Relaxed structures: LaAuZn2Ge

In LaAuZn2Ge, one Au atom in 5 was replaced by Ni, Ag or Pt. All runs used one cell of 25 atoms, in which the atoms and the lattice relaxed.

LaAuZn2Ge (I4mm), relaxed in r2SCAN:
{"group": "I4mm", "cell": {"a": 4.26, "c": 11.111}, "sites": [["Au", "2a", 0, 0, 0.6295], ["Ge", "2a", 0, 0, 0.3983], ["La", "2a", 0, 0, 0.0002], ["Zn", "4b", 0, 0.5, 0.2621]]}

LaAuZn2Ge (I4mm), relaxed in PBEsol:
{"group": "I4mm", "cell": {"a": 4.226, "c": 10.983}, "sites": [["Au", "2a", 0, 0, 0.629], ["Ge", "2a", 0, 0, 0.3985], ["La", "2a", 0, 0, 0.9992], ["Zn", "4b", 0, 0.5, 0.2628]]}

LaAuZn2Ge (I4mm), relaxed in HSE06:
{"group": "I4mm", "cell": {"a": 4.262, "c": 11.254}, "sites": [["Au", "2a", 0, 0, 0.6284], ["Ge", "2a", 0, 0, 0.401], ["La", "2a", 0, 0, 0.998], ["Zn", "4b", 0, 0.5, 0.2624]]}

Ni substituting for Au in LaAuZn2Ge (I4mm), 1 in 5, relaxed in r2SCAN:
{"group": "I4", "cell": {"a": 9.5, "c": 10.985}, "sites": [["Au", "8c", 0.1021, 0.7006, 0.5315], ["Ge", "2a", 0, 0, 0.8112], ["Ge", "8c", 0.1009, 0.7006, 0.296], ["La", "2a", 0, 0, 0.4034], ["La", "8c", 0.0997, 0.7013, 0.9036], ["Ni", "2a", 0, 0, 0.0217], ["Zn", "4b", 0, 0.5, 0.1637], ["Zn", "8c", 0.0919, 0.1855, 0.1524], ["Zn", "8c", 0.097, 0.196, 0.6659]]}

Ni substituting for Au in LaAuZn2Ge (I4mm), 1 in 5, relaxed in PBEsol:
{"group": "I4", "cell": {"a": 9.434, "c": 10.831}, "sites": [["Au", "8c", 0.1023, 0.7003, 0.5311], ["Ge", "2a", 0, 0, 0.8108], ["Ge", "8c", 0.1006, 0.7011, 0.2963], ["La", "2a", 0, 0, 0.4026], ["La", "8c", 0.0997, 0.7013, 0.9022], ["Ni", "2a", 0, 0, 0.0224], ["Zn", "4b", 0, 0.5, 0.1644], ["Zn", "8c", 0.0925, 0.1862, 0.1534], ["Zn", "8c", 0.0971, 0.1963, 0.6662]]}

Ni substituting for Au in LaAuZn2Ge (I4mm), 1 in 5, relaxed in HSE06:
{"group": "I4", "cell": {"a": 9.497, "c": 11.139}, "sites": [["Au", "8c", 0.101, 0.7009, 0.5294], ["Ge", "2a", 0, 0, 0.8134], ["Ge", "8c", 0.1006, 0.7006, 0.2985], ["La", "2a", 0, 0, 0.4011], ["La", "8c", 0.0994, 0.7016, 0.9023], ["Ni", "2a", 0, 0, 0.0216], ["Zn", "4b", 0, 0.5, 0.1639], ["Zn", "8c", 0.093, 0.1873, 0.1531], ["Zn", "8c", 0.0977, 0.1959, 0.6661]]}

Ag substituting for Au in LaAuZn2Ge (I4mm), 1 in 5, relaxed in r2SCAN:
{"group": "I4", "cell": {"a": 9.521, "c": 11.132}, "sites": [["Ag", "2a", 0, 0, 0.0296], ["Au", "8c", 0.102, 0.6987, 0.5296], ["Ge", "2a", 0, 0, 0.7978], ["Ge", "8c", 0.1, 0.7002, 0.2985], ["La", "2a", 0, 0, 0.402], ["La", "8c", 0.1007, 0.699, 0.8995], ["Zn", "4b", 0, 0.5, 0.1623], ["Zn", "8c", 0.0989, 0.2003, 0.6613], ["Zn", "8c", 0.0999, 0.1994, 0.1631]]}

Ag substituting for Au in LaAuZn2Ge (I4mm), 1 in 5, relaxed in PBEsol:
{"group": "I4", "cell": {"a": 9.444, "c": 10.998}, "sites": [["Ag", "2a", 0, 0, 0.0286], ["Au", "8c", 0.1021, 0.6987, 0.5292], ["Ge", "2a", 0, 0, 0.7981], ["Ge", "8c", 0.1, 0.7002, 0.2987], ["La", "2a", 0, 0, 0.4014], ["La", "8c", 0.1006, 0.699, 0.8983], ["Zn", "4b", 0, 0.5, 0.163], ["Zn", "8c", 0.099, 0.2004, 0.6621], ["Zn", "8c", 0.0996, 0.1988, 0.1636]]}

Ag substituting for Au in LaAuZn2Ge (I4mm), 1 in 5, relaxed in HSE06:
{"group": "I4", "cell": {"a": 9.523, "c": 11.283}, "sites": [["Ag", "2a", 0, 0, 0.0288], ["Au", "8c", 0.1022, 0.6983, 0.5282], ["Ge", "2a", 0, 0, 0.8002], ["Ge", "8c", 0.1, 0.7001, 0.3012], ["La", "2a", 0, 0, 0.3996], ["La", "8c", 0.1007, 0.699, 0.8973], ["Zn", "4b", 0, 0.5, 0.1626], ["Zn", "8c", 0.0989, 0.2003, 0.6613], ["Zn", "8c", 0.1004, 0.2002, 0.164]]}

Pt substituting for Au in LaAuZn2Ge (I4mm), 1 in 5, relaxed in r2SCAN:
{"group": "I4", "cell": {"a": 9.498, "c": 11.115}, "sites": [["Au", "8c", 0.0995, 0.7002, 0.5298], ["Ge", "2a", 0, 0, 0.7987], ["Ge", "8c", 0.0996, 0.6998, 0.2978], ["La", "2a", 0, 0, 0.4014], ["La", "8c", 0.0991, 0.7031, 0.9033], ["Pt", "2a", 0, 0, 0.0219], ["Zn", "4b", 0, 0.5, 0.1633], ["Zn", "8c", 0.0972, 0.1942, 0.159], ["Zn", "8c", 0.1006, 0.1998, 0.6634]]}

Pt substituting for Au in LaAuZn2Ge (I4mm), 1 in 5, relaxed in PBEsol:
{"group": "I4", "cell": {"a": 9.422, "c": 10.988}, "sites": [["Au", "8c", 0.0994, 0.6999, 0.5292], ["Ge", "2a", 0, 0, 0.7984], ["Ge", "8c", 0.0994, 0.7, 0.2982], ["La", "2a", 0, 0, 0.4], ["La", "8c", 0.0991, 0.7032, 0.9018], ["Pt", "2a", 0, 0, 0.0221], ["Zn", "4b", 0, 0.5, 0.1641], ["Zn", "8c", 0.0977, 0.1948, 0.16], ["Zn", "8c", 0.1007, 0.2, 0.6639]]}

Pt substituting for Au in LaAuZn2Ge (I4mm), 1 in 5, relaxed in HSE06:
{"group": "I4", "cell": {"a": 9.505, "c": 11.242}, "sites": [["Au", "8c", 0.0986, 0.7007, 0.5283], ["Ge", "2a", 0, 0, 0.8019], ["Ge", "8c", 0.0997, 0.6997, 0.3001], ["La", "2a", 0, 0, 0.399], ["La", "8c", 0.0989, 0.7032, 0.9017], ["Pt", "2a", 0, 0, 0.0218], ["Zn", "4b", 0, 0.5, 0.1635], ["Zn", "8c", 0.0974, 0.1947, 0.1588], ["Zn", "8c", 0.1007, 0.1992, 0.664]]}
